Relaxed crystal structures

BN (P63mc), relaxed in PBE:
{"group": "P6_3mc", "cell": {"a": 2.555, "c": 4.225}, "sites": [["B", "2b", "1/3", "2/3", 0], ["N", "2b", "1/3", "2/3", 0.3746]]}

BeO (P63mc), relaxed in PBE:
{"group": "P6_3mc", "cell": {"a": 2.712, "c": 4.404}, "sites": [["Be", "2b", "1/3", "2/3", 0], ["O", "2b", "1/3", "2/3", 0.3778]]}

AlN (P63mc), relaxed in PBE:
{"group": "P6_3mc", "cell": {"a": 3.13, "c": 5.018}, "sites": [["Al", "2b", "1/3", "2/3", 0], ["N", "2b", "1/3", "2/3", 0.3816]]}

BC (P63mc), relaxed in PBE:
{"group": "P6_3mc", "cell": {"a": 2.594, "c": 4.648}, "sites": [["B", "2b", "1/3", "2/3", 0], ["C", "2b", "1/3", "2/3", 0.3372]]}

FeN (P63mc), relaxed in PBE:
{"group": "P6_3mc", "cell": {"a": 2.949, "c": 5.041}, "sites": [["Fe", "2b", "1/3", "2/3", 0], ["N", "2b", "1/3", "2/3", 0.3674]]}
